Relaxed surfaces of U3Ni3As4 (I-43d)

Miller indices refer to the conventional cell with roughly a = 8.9 Å. A slab's termination, or an adsorbate's site, needn't be the most stable one. Unless it was free, the lattice is the bulk crystal's, which may come from another functional.

A (111) slab (32 As, 24 Ni and 24 U atoms, net moment 50.2 μB), relaxed in r2SCAN with the first 33 atoms held:
80
Lattice="12.702 0 0 6.351 11.0003 0 0 0 25.1078" pbc="T T F"
As 13.732 3.072 10.531
As 8.497 8.572 10.531
As 15.878 10.356 10.531
As 12.702 7.334 10.916
U 2.382 0.458 11.599
Ni 4.763 1.833 11.599
U 11.114 1.833 11.599
Ni 8.733 3.208 11.599
Ni 5.557 5.958 11.599
U 5.557 8.709 11.599
As 10.556 4.906 11.827
As 15.878 6.689 11.827
As 11.672 10.406 11.827
As 6.351 3.667 12.212
Ni 13.496 2.292 12.896
U 13.496 5.042 12.896
U 10.32 7.792 12.896
Ni 7.939 9.167 12.896
U 14.29 9.167 12.896
Ni 16.671 10.542 12.896
As 8.497 1.239 13.123
As 3.176 3.022 13.123
As 7.381 6.739 13.123
As 0 0 13.509
U 5.557 1.375 14.192
U 8.733 4.125 14.192
U 4.763 5.5 14.192
Ni 11.114 5.5 14.192
Ni 15.084 6.875 14.192
Ni 11.908 9.625 14.192
As 11.672 3.072 14.42
As 16.907 8.572 14.42
As 9.527 10.356 14.42
U 10.043 0.274 7.911
U 1.567 2.166 7.911
As 14.814 5.037 7.864
As 9.657 6.653 7.864
U 7.444 8.561 7.911
As 13.635 10.311 7.864
Ni 7.929 1.872 7.965
Ni 4.008 3.198 7.965
Ni 7.116 5.93 7.965
As 6.351 3.667 8.067
Ni 11.893 2.195 9.026
U 11.819 4.979 9.001
U 15.182 7.746 9.001
Ni 17.557 9.202 9.026
U 11.104 9.275 9.001
Ni 8.656 10.604 9.026
As 4.144 1.196 9.19
As 9.594 2.991 9.19
As 5.315 6.814 9.19
As 0 0 9.474
U 7.069 1.377 10.213
U 4.009 4.19 10.213
U 7.975 5.433 10.213
Ni 14.21 5.506 10.263
Ni 10.366 6.941 10.263
Ni 13.531 9.553 10.263
As 12.702 7.334 14.832
U 10.299 0.463 15.432
U 1.602 1.849 15.432
U 7.151 8.688 15.432
Ni 7.961 1.88 15.537
Ni 3.998 3.166 15.537
Ni 7.093 5.955 15.537
As 14.831 4.882 15.825
As 9.514 6.715 15.825
As 13.761 10.403 15.825
As 6.351 3.667 15.88
Ni 11.815 2.085 16.634
Ni 17.691 9.19 16.634
Ni 8.6 10.726 16.634
U 11.771 4.972 16.681
U 15.213 7.708 16.681
U 11.123 9.321 16.681
As 4.153 1.166 16.886
As 9.616 3.014 16.886
As 5.284 6.821 16.886
As 0 0 17.318
